Relaxed surfaces of BaLaCuSe3 (Pnma)

Miller indices refer to the conventional cell with roughly a = 11.7 Å, b = 4.4 Å, c = 12.2 Å. A slab's termination, or an adsorbate's site, needn't be the most stable one. Unless it was free, the lattice is the bulk crystal's, which may come from another functional.

A (111) slab (12 Ba, 12 Cu, 12 La and 36 Se atoms), relaxed in r2SCAN+rVV10:
72
Lattice="12.5629 0 0 1.5307 12.8676 0 0 0 27.0226" pbc="T T F"
Se 10.262 0.97 8.127
Ba 7.819 3.174 8.138
Ba 2.048 9.666 8.166
La 3.834 0.871 8.387
Se 11.645 8.616 8.547
Se 7.156 6.383 8.617
Se 6.59 0.187 8.848
Cu 12.191 0.28 9.207
Se 4.742 3.445 9.251
Cu 13.035 6.875 9.33
Se 4.703 11.057 9.29
La 10.686 11.482 9.5
Se 2.786 7.131 9.693
Se 1.462 1.671 9.81
La 9.673 6.831 9.997
Se 12.099 4.977 10.325
Cu 6.908 11.512 10.29
Cu 6.356 5.032 10.446
Se 8.512 9.615 10.429
Se 13.53 11.271 10.658
Ba 5.554 8.329 10.965
Se 8.493 3.976 11.079
La 2.509 4.469 11.057
Ba 11.046 2.152 11.393
Ba 6.165 1.806 11.795
La 3.578 12.355 11.919
Ba 13.2 8.394 12.04
Se 10.308 12.749 12.17
Se 5.133 5.426 12.491
Se 6.469 11.8 12.742
Cu 11.73 5.341 12.761
Cu 12.431 11.767 12.817
Se 10.212 7.28 12.899
Se 3.099 2.209 13.114
Se 3.237 9.727 13.333
La 9.101 10.172 13.306
La 8.054 5.321 13.717
Se 1.355 5.766 13.69
Se 12.525 0.415 13.909
Se 6.944 8.212 14.124
Cu 4.724 3.725 14.205
Se 10.687 3.692 14.28
Cu 5.425 10.152 14.262
Se 12.022 10.066 14.531
Se 6.847 2.744 14.852
Ba 3.955 7.099 14.983
La 1.014 3.138 15.104
Ba 9.459 0.819 15.228
Ba 4.579 0.472 15.63
Se 8.662 11.517 15.944
La 2.083 11.024 15.966
Ba 11.601 7.164 16.058
Se 3.625 4.222 16.365
Se 8.643 5.877 16.594
Cu 10.799 10.461 16.577
Cu 10.247 3.98 16.733
Se 5.056 10.515 16.698
La 7.483 8.661 17.025
Se 1.599 0.954 17.212
Se 1.806 8.361 17.33
La 6.469 4.01 17.522
Se 12.452 4.435 17.733
Cu 4.12 8.617 17.693
Cu 3.434 2.345 17.816
Se 12.413 12.047 17.772
Se 9.034 2.438 18.175
Se 9.999 9.11 18.406
Se 5.51 6.877 18.476
La 11.79 1.754 18.635
Se 5.362 1.654 18.895
Ba 2.544 5.827 18.856
Ba 9.336 12.319 18.884
